Relaxed surfaces of Ta5C3N3 (C2/m)

Miller indices refer to the conventional cell with roughly a = 5.4 Å, b = 9.3 Å, c = 10.2 Å, beta = 100.2°. A slab's termination, or an adsorbate's site, needn't be the most stable one. Unless it was free, the lattice is the bulk crystal's, which may come from another functional.

A (13-3) slab (30 C, 30 N and 50 Ta atoms), relaxed in r2SCAN:
110
Lattice="9.2776 0 0 -3.0152 12.3964 0 0 0 23.8979" pbc="T T F"
N 6.185 3.31 7.345
C 0.069 9.255 7.304
N 0.036 6.043 7.426
C 3.179 0.008 7.532
C 6.174 0.029 7.464
N 3.007 6.064 7.545
C 6.205 12.35 7.458
N -0.059 3.208 7.557
N 3.194 3.268 7.585
Ta 1.56 4.475 7.639
N 6.332 6.165 7.551
C 3.099 9.288 7.594
C 6.295 9.3 7.582
Ta 4.702 10.747 7.582
Ta 7.815 1.444 7.658
Ta 4.583 1.536 7.713
Ta 7.691 4.594 7.741
Ta -1.488 7.82 7.746
Ta 1.569 7.791 7.708
Ta 1.591 10.831 7.663
Ta -1.454 10.885 7.657
Ta 4.692 4.831 7.757
N 1.545 4.661 9.613
C 4.698 10.801 9.638
Ta 2.992 0.007 9.729
C 4.638 1.57 9.718
C 7.723 1.585 9.685
N 7.789 4.776 9.698
Ta 0.093 6.297 9.685
Ta 3.141 6.278 9.748
Ta 6.033 6.257 9.691
N 1.512 7.853 9.703
Ta 3.17 9.235 9.734
Ta 6.281 9.363 9.717
C -1.441 10.797 9.716
C 1.647 10.842 9.733
Ta 0.038 0.015 9.79
Ta 6.239 0.03 9.795
C 1.55 1.57 9.774
N 4.613 4.643 9.769
N -1.546 7.701 9.815
Ta 0.02 2.992 9.856
Ta 3.089 3.038 9.872
N 4.707 7.776 9.918
Ta 1.547 7.646 11.737
Ta 7.72 1.479 11.827
Ta 4.647 1.541 11.949
N 0.043 6.198 11.874
N 6.213 6.233 11.875
N 3.167 6.28 11.925
Ta -1.499 7.74 11.949
Ta -1.473 10.856 11.854
Ta 1.589 10.854 11.91
C 3.168 12.319 11.934
C 0.095 12.351 11.943
C 6.27 12.361 11.945
C 0.009 3.118 11.953
C 6.184 3.128 11.955
C 3.11 3.161 11.964
Ta 4.69 4.625 11.988
Ta 7.752 4.623 12.044
N 0.065 9.247 12.023
N 3.112 9.199 11.973
N 6.236 9.281 12.024
Ta 1.574 1.604 12.07
Ta 4.732 7.834 12.161
Ta 6.205 0.045 14.026
Ta -0.003 0.091 14.041
N 1.572 7.703 13.98
C 7.744 1.513 14.124
Ta -0.021 3.068 14.108
Ta 3.055 3.053 14.103
N -1.452 7.779 14.083
Ta 3.137 9.201 14.15
N 1.665 10.837 14.128
C 1.571 1.497 14.213
C 4.656 1.513 14.18
Ta 6.302 3.076 14.169
C 4.632 4.638 14.165
C 7.72 4.683 14.182
Ta -0.002 6.117 14.181
Ta 3.109 6.244 14.164
N 4.766 7.626 14.195
Ta 0.246 9.223 14.207
Ta 6.185 9.183 14.213
N -1.51 10.703 14.2
C 1.581 4.678 14.26
N 4.734 10.818 14.285
Ta 1.587 10.649 16.141
Ta 4.711 1.547 16.185
Ta 1.479 1.639 16.24
Ta 4.688 4.648 16.235
Ta 7.733 4.595 16.241
Ta -1.511 7.659 16.152
Ta 4.709 7.688 16.19
Ta -1.412 10.885 16.157
Ta 1.577 4.732 16.316
C -0.016 6.179 16.316
C 3.18 6.192 16.304
N -0.053 9.314 16.347
Ta 4.719 11.004 16.259
N 3.085 12.212 16.313
N -2.939 12.272 16.341
C 0.074 3.129 16.44
C 3.12 3.054 16.434
C 6.115 3.075 16.366
N 3.272 9.416 16.353
N 6.243 9.437 16.472
C 6.21 6.225 16.594
N 0.094 12.169 16.553

A (101) slab (30 C, 30 N and 50 Ta atoms), relaxed in r2SCAN:
110
Lattice="9.3022 0 0 0 12.441 0 0 0 23.7251" pbc="T T F"
C 4.651 1.493 7.251
N 4.651 7.882 7.294
N 4.651 10.824 7.332
C 1.638 4.605 7.418
C 7.664 4.605 7.418
C 4.651 4.716 7.401
C 1.6 1.547 7.528
C 7.702 1.547 7.528
Ta 0 3.081 7.479
N 1.689 7.932 7.533
N 7.613 7.932 7.533
N 1.681 10.775 7.456
N 7.621 10.775 7.456
Ta 3.146 3.061 7.616
Ta 6.156 3.061 7.616
Ta 3.044 6.156 7.619
Ta 6.258 6.156 7.619
Ta 0 9.456 7.629
Ta 3.129 0.023 7.672
Ta 6.173 0.023 7.672
Ta 3.17 9.299 7.69
Ta 6.132 9.299 7.69
C 0 3.068 9.535
Ta 1.55 1.576 9.646
Ta 7.752 1.576 9.646
C 0 6.234 9.615
C 3.081 6.196 9.626
C 6.221 6.196 9.626
N 3.076 9.433 9.648
N 6.226 9.433 9.648
Ta 1.355 10.869 9.61
Ta 7.947 10.869 9.61
Ta 4.651 11.018 9.627
N 0 0.038 9.723
C 3.104 3.073 9.67
C 6.198 3.073 9.67
Ta 4.651 4.614 9.677
Ta 1.451 4.668 9.734
Ta 7.851 4.668 9.734
Ta 1.483 7.704 9.724
Ta 7.819 7.704 9.724
N 0 9.242 9.743
N 3.036 12.405 9.722
N 6.266 12.405 9.722
Ta 3.106 3.11 11.792
Ta 6.196 3.11 11.792
C 4.651 7.78 11.822
N 4.651 10.825 11.828
N 1.572 10.97 11.792
N 7.73 10.97 11.792
N 1.572 1.418 11.933
N 7.73 1.418 11.933
N 4.651 1.563 11.897
C 1.578 4.614 11.86
C 4.651 4.608 11.904
C 7.724 4.614 11.86
Ta 0 6.194 11.863
Ta 3.187 6.194 11.863
Ta 6.115 6.194 11.863
C 1.578 7.775 11.865
C 7.724 7.775 11.865
Ta 3.106 9.278 11.933
Ta 6.196 9.278 11.933
Ta 0 12.415 11.863
Ta 3.226 12.415 11.863
Ta 6.076 12.415 11.863
N 0 3.146 13.982
Ta 1.483 4.684 14.001
Ta 7.819 4.684 14.001
Ta 1.451 7.72 13.991
Ta 7.851 7.72 13.991
Ta 4.651 7.774 14.049
N 0 12.35 14.002
N 3.036 12.424 14.003
N 6.266 12.424 14.003
Ta 4.651 1.37 14.098
Ta 1.355 1.519 14.115
Ta 7.947 1.519 14.115
N 3.076 2.955 14.077
N 6.226 2.955 14.077
C 0 6.154 14.11
C 3.081 6.192 14.099
C 6.221 6.192 14.099
C 3.104 9.315 14.055
C 6.198 9.315 14.055
Ta 1.55 10.812 14.079
Ta 7.752 10.812 14.079
C 0 9.32 14.19
Ta 3.17 3.089 16.035
Ta 6.132 3.089 16.035
Ta 0 2.932 16.096
Ta 3.044 6.232 16.106
Ta 6.258 6.232 16.106
Ta 3.146 9.327 16.109
Ta 6.156 9.327 16.109
Ta 3.129 12.366 16.053
Ta 6.173 12.366 16.053
N 1.689 4.456 16.192
N 7.613 4.456 16.192
Ta 0 9.307 16.246
C 1.6 10.841 16.197
C 7.702 10.841 16.197
N 1.681 1.613 16.27
N 7.621 1.613 16.27
C 4.651 7.672 16.324
C 1.638 7.783 16.307
C 7.664 7.783 16.307
N 4.651 1.564 16.393
N 4.651 4.506 16.431
C 4.651 10.895 16.474

A (001) slab (12 C, 12 N and 20 Ta atoms), relaxed in r2SCAN with the first 22 atoms held:
44
Lattice="5.3517 0 0 2.6758 4.6511 0 0 0 33.9197" pbc="T T F"
C 1.734 0 12.516
C 4.387 1.567 12.541
C 7.063 3.084 12.541
Ta 3.504 0 13.824
Ta 6.18 1.49 13.824
Ta 3.504 3.162 13.824
C 5.273 0 15.132
C 2.62 1.567 15.108
C 5.296 3.084 15.108
Ta 4.38 1.543 16.324
Ta 7.056 3.108 16.324
N 3.479 0 17.596
N 6.142 1.602 17.731
N 3.466 3.049 17.731
Ta 5.256 0 18.897
Ta 2.58 1.399 18.897
Ta 5.256 3.252 18.897
N 4.369 1.602 20.063
N 7.045 3.049 20.063
N 1.681 0 20.199
Ta 6.131 1.543 21.471
Ta 3.455 3.108 21.471
N 5.297 0 7.737
N 2.624 1.552 7.736
N 5.299 3.099 7.736
Ta 1.727 0 8.619
Ta 4.412 1.543 8.637
Ta 7.088 3.108 8.637
N 3.432 0 9.92
N 6.231 1.619 9.921
N 3.555 3.032 9.921
Ta 2.615 1.547 11.374
Ta 5.291 3.104 11.374
C 5.229 0 22.646
C 2.541 1.566 22.673
C 5.216 3.085 22.673
Ta 1.665 0 23.947
Ta 4.313 1.464 23.928
Ta 6.988 3.187 23.928
C 3.411 0 25.332
C 6.136 1.582 25.295
C 3.46 3.069 25.295
Ta 2.557 1.571 26.352
Ta 5.232 3.081 26.352

A (001) slab with N6Ta3 beyond the crystal's formula (6 C, 12 N and 13 Ta atoms), relaxed in r2SCAN:
31
Lattice="5.351 0 0 2.6755 4.6516 0 0 0 27.6546" pbc="T T F"
N 5.292 0 7.744
N 2.618 1.552 7.738
N 5.294 3.1 7.738
Ta 1.723 0 8.62
Ta 4.406 1.544 8.64
Ta 7.081 3.108 8.64
N 3.422 0 9.921
N 6.228 1.624 9.923
N 3.552 3.027 9.923
Ta 2.609 1.547 11.392
Ta 5.285 3.104 11.392
C 1.719 0 12.504
C 4.386 1.56 12.526
C 7.062 3.092 12.526
Ta 3.502 0 13.827
Ta 6.177 1.453 13.827
Ta 3.502 3.199 13.827
C 2.618 1.56 15.128
C 5.293 3.092 15.128
C 5.285 0 15.151
Ta 4.395 1.547 16.263
Ta 7.07 3.104 16.263
N 3.582 0 17.734
N 6.127 1.624 17.732
N 3.452 3.027 17.732
Ta 5.281 0 19.035
Ta 2.598 1.544 19.015
Ta 5.274 3.108 19.015
N 1.712 0 19.911
N 4.386 1.552 19.917
N 7.061 3.1 19.917
